Relaxed structures: Fm-3m Th(111) on Pnma MoO3(100)

4 cells of Th(111) on 3 of MoO3(100), with [10-1] along [010]; the film is strained by +3.8% and −4.9% in the plane and +0.1% along its normal. The learned potential PET-MAD placed the film on the substrate, for up to three pairs of terminations. DFT then relaxed up to 6 Å on each side of the interface, with the rest of the substrate held and the rest of the film rigid, and the same atoms of each slab alone.

The interface (Mo18O54Th16), relaxed in r2SCAN+rVV10:
88
Lattice="3.6869 0 0 0 11.7044 0 0 0 43.2" pbc="T T F"
O 0.919 0.112 6.848
O 0.919 4.014 6.848
O 0.919 7.915 6.848
Mo 0.919 0.282 8.505
Mo 0.919 4.184 8.505
Mo 0.919 8.085 8.505
O 0.918 2.015 8.721
O 0.918 5.917 8.721
O 0.918 9.818 8.721
O 2.762 3.886 9.046
O 2.762 7.787 9.046
O 2.762 11.689 9.046
O 0.917 0.001 10.883
O 0.917 3.903 10.883
O 0.917 7.804 10.883
O 2.76 1.88 11.182
O 2.76 5.781 11.182
O 2.76 9.682 11.182
Mo 2.764 3.609 11.41
Mo 2.764 7.511 11.41
Mo 2.764 11.412 11.41
O 2.765 3.767 13.075
O 2.765 7.669 13.075
O 2.765 11.57 13.075
O 0.922 1.817 13.67
O 0.922 5.718 13.67
O 0.922 9.62 13.67
Mo 0.922 1.651 15.336
Mo 0.922 5.553 15.336
Mo 0.922 9.454 15.336
O 0.922 3.819 15.558
O 0.922 7.721 15.558
O 0.922 11.622 15.558
O 2.765 1.95 15.867
O 2.765 5.852 15.867
O 2.765 9.753 15.867
O 0.922 1.951 17.687
O 0.922 5.852 17.687
O 0.922 9.754 17.687
O 2.765 0.082 17.995
O 2.765 3.984 17.995
O 2.765 7.885 17.995
Mo 2.765 2.25 18.217
Mo 2.765 6.152 18.217
Mo 2.765 10.053 18.217
O 2.765 2.085 19.883
O 2.765 5.986 19.883
O 2.765 9.888 19.883
O 0.922 0.134 20.478
O 0.922 4.035 20.478
O 0.922 7.937 20.478
Mo 0.906 0.106 22.139
Mo 0.955 3.989 22.137
Mo 0.923 7.889 22.127
O 0.928 2.058 22.405
O 0.936 6.039 22.355
O 0.913 9.909 22.429
O 2.797 4.027 22.764
O 2.768 7.946 22.83
O 2.745 0.103 22.921
O 1.024 4.306 24.465
O 0.92 8.258 24.807
Mo 2.894 3.949 24.903
O 2.805 6.147 24.863
Mo 2.764 8.297 24.878
O 0.843 0.111 25.017
Mo 2.685 0.262 25.021
O 2.715 2.116 24.957
O 2.71 9.95 25.948
Th 0.943 6.153 26.209
O 0.237 3.738 26.858
O 2.627 0.539 27.221
Th 0.826 10.703 27.335
Th 2.136 2.758 27.694
O 0.865 8.318 27.677
Th 2.711 7.903 28.922
Th 2.957 4.961 30.832
Th 2.745 10.87 30.967
Th 0.889 2.109 31.223
Th 0.947 7.872 31.605
Th 0.861 0.042 34.174
Th 2.704 2.968 34.174
Th 0.861 5.894 34.174
Th 2.704 8.82 34.174
Th 2.701 0.44 36.987
Th 0.858 3.366 36.987
Th 2.701 6.292 36.987
Th 0.858 9.218 36.987

The strained slab of Fm-3m Th(111) alone (Th16), relaxed in r2SCAN+rVV10:
16
Lattice="3.6869 0 0 0 11.7044 0 0 0 21.6" pbc="T T F"
Th 2.526 1.633 6.444
Th 0.685 4.559 6.444
Th 2.526 7.486 6.445
Th 0.685 10.412 6.445
Th 0.685 2.266 9.29
Th 2.529 5.192 9.29
Th 0.685 8.119 9.291
Th 2.529 11.045 9.29
Th 2.529 2.913 12.192
Th 0.686 5.839 12.192
Th 2.529 8.765 12.192
Th 0.686 11.691 12.192
Th 2.526 0.385 15.006
Th 0.683 3.311 15.006
Th 2.526 6.237 15.006
Th 0.683 9.163 15.006
